Relaxed surfaces of Hf2ON2 (Ibca)

Miller indices refer to the conventional cell with roughly a = 10.0 Å, b = 10.0 Å, c = 10.0 Å. A slab's termination, or an adsorbate's site, needn't be the most stable one. Unless it was free, the lattice is the bulk crystal's, which may come from another functional.

A (111) slab (64 Hf, 64 N and 32 O atoms), relaxed in r2SCAN:
160
Lattice="14.1947 0 0 -7.0532 12.3105 0 0 0 25.8345" pbc="T T F"
O -5.435 11.341 7.511
N -0.058 2.016 7.616
N 5.342 11.372 7.596
N 10.739 2.206 7.85
N 3.537 1.897 7.866
N 6.886 2.097 7.944
O 6.769 8.242 7.903
N -1.957 4.977 8.044
N 5.395 5.263 8.002
O 8.842 4.931 8.112
O 3.834 8.174 8.105
N -1.898 11.562 8.085
Hf 14.107 0.048 8.282
Hf 8.826 2.732 8.425
Hf 5.137 3.164 8.358
Hf 7.2 6.281 8.442
Hf 10.925 0.213 8.52
Hf 1.696 2.637 8.504
Hf -1.673 3.018 8.54
Hf 8.502 9.474 8.506
Hf -3.789 12.22 8.55
Hf 6.92 0.095 8.659
Hf 10.584 6.057 8.666
Hf 3.632 6.209 8.69
Hf 5.273 9.61 8.684
O -1.947 7.563 8.768
Hf -0.366 6.052 8.888
N 1.541 6.946 8.933
Hf 2.034 9.085 8.946
Hf -1.826 9.65 8.913
N 0.324 10.204 9.006
N 9.022 7.473 9.139
N 8.931 0.764 9.32
O 3.06 4.206 9.281
O 0.357 4.107 9.412
N -3.883 10.064 9.376
N 3.409 10.578 9.398
N 1.555 0.949 9.593
O 12.479 0.861 9.649
N 7.132 10.431 9.579
N 5.416 3.15 10.433
O 8.733 3.329 10.415
N 6.942 6.071 10.462
O 6.607 0.074 10.71
N 10.707 5.893 10.683
N 3.755 6.406 10.711
N 12.212 3.385 10.797
O 3.867 0.005 10.864
N -0.372 6.26 10.91
N 5.14 9.001 10.902
O 1.837 8.956 11.003
N -1.661 9.45 10.969
Hf 1.694 6.795 11.243
Hf 8.818 6.905 11.165
Hf 8.621 1.147 11.334
Hf 3.702 4.232 11.255
Hf 0.222 10.426 11.295
Hf -0.107 4.069 11.44
Hf -2.072 7.381 11.379
Hf -3.646 10.359 11.432
Hf 7.021 4.117 11.478
Hf 3.588 10.315 11.473
Hf 1.887 0.913 11.592
Hf 10.389 3.96 11.649
Hf 5.493 7.148 11.645
Hf 6.817 10.17 11.636
Hf 5.203 1.409 11.699
Hf 12.364 1.418 11.678
O 5.209 11.575 11.876
N 0.187 2.062 11.994
N -5.522 11.17 11.982
N 1.832 4.909 12.125
O -3.997 8.263 12.114
N 1.872 11.553 12.084
N 10.333 1.891 12.208
N 3.355 2.382 12.194
O 7.45 8.17 12.227
N 7.104 2.233 12.475
N 8.683 5.149 12.47
O 5.356 4.952 12.559
O 1.609 7.43 13.275
N -1.718 7.232 13.364
N -0.14 10.148 13.36
O -0.485 4.212 13.607
N 3.609 10 13.64
N -3.368 10.49 13.627
O 10.961 4.118 13.72
N 5.133 7.473 13.709
N 5.092 0.828 13.751
N 6.778 10.319 13.84
N 12.487 1.211 13.852
O 1.755 0.807 13.958
Hf 1.762 10.973 14.136
Hf 0.148 2.211 14.198
Hf 1.472 5.234 14.189
Hf -3.424 8.421 14.185
Hf -5.399 10.963 14.157
Hf 5.078 11.468 14.243
Hf 10.611 2.022 14.402
Hf 3.376 2.066 14.361
Hf -0.056 8.265 14.357
Hf 7.072 8.313 14.395
Hf 6.743 1.955 14.539
Hf 9.036 5 14.456
Hf -1.656 11.234 14.5
Hf 5.271 5.586 14.592
Hf 3.263 8.15 14.58
Hf -1.853 5.477 14.67
O 5.128 3.425 14.832
N 8.625 2.931 14.866
N 1.825 3.381 14.933
N 7.337 6.122 14.924
O 10.151 0.066 14.97
N 8.948 8.996 15.037
N 3.21 5.976 15.124
O 0.358 12.307 15.124
N 10.452 6.488 15.151
N 0.023 6.311 15.373
O -1.768 9.053 15.419
N 1.549 9.232 15.401
N 5.41 11.432 16.241
O -5.514 11.521 16.186
N -0.167 1.951 16.255
N 3.556 1.803 16.437
O 6.608 8.275 16.423
N 10.848 2.317 16.459
N -1.966 11.618 16.515
O 3.904 8.175 16.554
N -2.057 4.908 16.696
N 6.641 2.177 16.828
Hf 8.79 2.731 16.921
Hf 4.931 3.296 16.889
N 5.424 5.435 16.902
Hf 7.331 6.329 16.946
O 8.911 4.818 17.066
Hf 3.333 6.172 17.145
Hf 1.692 2.771 17.15
Hf -3.62 6.325 17.169
Hf 0.045 12.286 17.176
Hf 10.754 0.161 17.284
Hf -1.537 2.908 17.329
Hf 8.637 9.363 17.294
Hf 5.268 9.744 17.33
Hf -3.96 12.168 17.315
Hf -0.235 6.101 17.392
Hf -1.861 9.65 17.409
Hf 1.828 9.217 17.476
Hf 14.106 0.023 17.552
N 8.863 0.819 17.749
O 3.131 4.208 17.729
O -1.878 7.451 17.723
N 1.569 7.118 17.833
N 8.922 7.404 17.791
O 0.196 4.14 17.932
N 0.079 10.284 17.89
N -3.774 10.175 17.985
N 3.428 10.484 17.969
N 1.623 1.01 18.238
N 7.023 10.365 18.219
O 12.399 1.041 18.323

A (110) slab (32 Hf, 32 N and 16 O atoms), relaxed in r2SCAN with the first 31 atoms held:
80
Lattice="8.6986 0 0 -2.883 8.207 0 0 0 28.0194" pbc="T T F"
N -0.39 2.128 11.352
Hf -1.369 4.052 11.453
Hf 1.538 8.156 11.453
N 6.35 5.976 11.555
Hf 1.708 1.872 11.675
N 3.892 2.036 11.709
O 6.543 0.012 11.858
Hf -1.196 7.012 13.033
N 6.321 3.054 13.094
O -0.291 4.856 13.146
N 3.945 5.221 13.09
Hf 7.577 1.314 13.228
Hf 1.786 5.418 13.228
O 1.944 3.271 13.31
N 0.937 0.706 13.362
Hf 4.279 3.132 13.422
N 0.885 7.389 13.366
O 3.808 8.114 14.597
N -2.102 6.284 14.746
Hf 7.166 4.168 14.781
N 3.684 1.701 14.901
Hf 1.544 1.988 15.002
Hf 4.452 6.091 15.002
N -0.596 2.274 15.103
Hf 1.738 8.014 15.223
N 2.307 5.899 15.258
O 5.095 4.068 15.407
Hf 7.508 0.844 16.582
N 2.152 3.27 16.642
N -0.68 4.794 16.638
O 1.144 0.704 16.694
O 0.889 4.006 7.563
N 3.659 2.128 7.657
N 6.365 5.551 7.844
Hf 4.146 0.129 7.91
N 2.355 6.502 7.886
Hf 1.543 2.124 8.028
Hf 4.437 6.161 8.109
N -0.573 1.844 8.178
Hf -1.077 3.959 8.199
O -0.684 8.147 8.347
Hf 1.72 5.059 9.303
N 5.03 7.397 9.536
N 5.059 0.72 9.571
Hf 4.196 2.695 9.626
O 3.971 4.869 9.595
Hf -1.618 6.76 9.588
Hf 7.201 1.174 9.806
N 2.038 2.909 9.808
O 6.263 3.219 9.809
N -0.346 5.044 9.772
O -0.598 8.085 11.052
N 2.057 6.073 11.167
Hf 4.234 6.26 11.289
Hf 4.231 2.641 16.746
Hf -1.583 6.775 16.76
O 0.496 7.319 16.833
N 5.463 0.925 16.908
Hf 1.388 5.187 16.922
N 4.942 6.946 16.941
N 7.912 1.995 18.235
O 5.301 3.939 18.216
Hf 1.439 2.096 18.328
N 2.544 6.224 18.451
N 3.493 1.871 18.643
Hf -1.284 4.087 18.633
Hf 1.534 8.183 18.7
N -1.838 6.169 18.791
Hf 4.659 6.011 18.909
O 0.826 4.072 19.018
O 5.621 0.874 20.015
Hf 4.791 2.972 19.97
N 1.062 1.089 20.13
Hf 7.615 1.344 20.121
Hf 1.843 5.389 20.12
N 0.573 7.043 20.3
N 3.748 4.654 20.429
Hf -1.479 7.366 20.382
O 5.017 7.373 20.356
N 6.835 3.249 20.45
